Relaxed crystal structures

Rb4CdI6 (Im-3m), relaxed in r2SCAN+rVV10:
{"group": "Im-3m", "cell": {"a": 10.219}, "sites": [["Rb", "8c", 0.25, 0.25, 0.25], ["Cd", "2a", 0, 0, 0], ["I", "12e", 0.2979, 0, 0]]}

Rb2PtI6 (Fm-3m), relaxed in r2SCAN+rVV10:
{"group": "Fm-3m", "cell": {"a": 11.178}, "sites": [["Rb", "8c", 0.25, 0.25, 0.25], ["Pt", "4a", 0, 0, 0], ["I", "24e", 0.2403, 0, 0]]}

Cs2PtI6 (Fm-3m), relaxed in r2SCAN+rVV10:
{"group": "Fm-3m", "cell": {"a": 11.329}, "sites": [["Cs", "8c", 0.25, 0.25, 0.25], ["Pt", "4a", 0, 0, 0], ["I", "24e", 0.2378, 0, 0]]}

RbAuI3 (I4/mmm), relaxed in r2SCAN+rVV10:
{"group": "I4/mmm", "cell": {"a": 8.163, "c": 11.907}, "sites": [["Rb", "4d", 0, 0.5, 0.25], ["Au", "2a", 0, 0, 0], ["Au", "2b", 0, 0, 0.5], ["I", "8h", 0.2325, 0.2325, 0], ["I", "4e", 0, 0, 0.2797]]}

RbSiI3 (R3m), relaxed in r2SCAN+rVV10:
{"group": "R3m", "cell": {"a": 8.134, "c": 10.391}, "sites": [["Rb", "3a", 0, 0, 0], ["Si", "3a", 0, 0, 0.4713], ["I", "9b", 0.1639, -0.1639, 0.3435]]}

Rb2TiI6 (P-3m1), relaxed in r2SCAN+rVV10:
{"group": "P-3m1", "cell": {"a": 7.894, "c": 6.604}, "sites": [["Rb", "2d", "1/3", "2/3", 0.7698], ["Ti", "1a", 0, 0, 0], ["I", "6i", 0.1646, -0.1646, 0.24]]}

Rb2ZrI6 (P-3m1), relaxed in r2SCAN+rVV10:
{"group": "P-3m1", "cell": {"a": 8.057, "c": 6.677}, "sites": [["Rb", "2d", "1/3", "2/3", 0.7737], ["Zr", "1a", 0, 0, 0], ["I", "6i", 0.1678, -0.1678, 0.2455]]}

RbScI3 (P63/mmc), relaxed in r2SCAN+rVV10:
{"group": "P6_3/mmc", "cell": {"a": 8.261, "c": 6.485}, "sites": [["Rb", "2c", "1/3", "2/3", 0.25], ["Sc", "2a", 0, 0, 0], ["I", "6h", 0.8281, 0.6562, 0.25]]}

Rb2TiI6 (Fm-3m), relaxed in r2SCAN+rVV10:
{"group": "Fm-3m", "cell": {"a": 11.278}, "sites": [["Rb", "8c", 0.25, 0.25, 0.25], ["Ti", "4a", 0, 0, 0], ["I", "24e", 0.244, 0, 0]]}

RbMgI3 (Pm-3m), relaxed in r2SCAN:
{"group": "Pm-3m", "cell": {"a": 5.834}, "sites": [["Rb", "1a", 0, 0, 0], ["Mg", "1b", 0.5, 0.5, 0.5], ["I", "3c", 0, 0.5, 0.5]]}

Rb2PdI6 (Fm-3m), relaxed in r2SCAN+rVV10:
{"group": "Fm-3m", "cell": {"a": 11.13}, "sites": [["Rb", "8c", 0.25, 0.25, 0.25], ["Pd", "4a", 0, 0, 0], ["I", "24e", 0.2423, 0, 0]]}
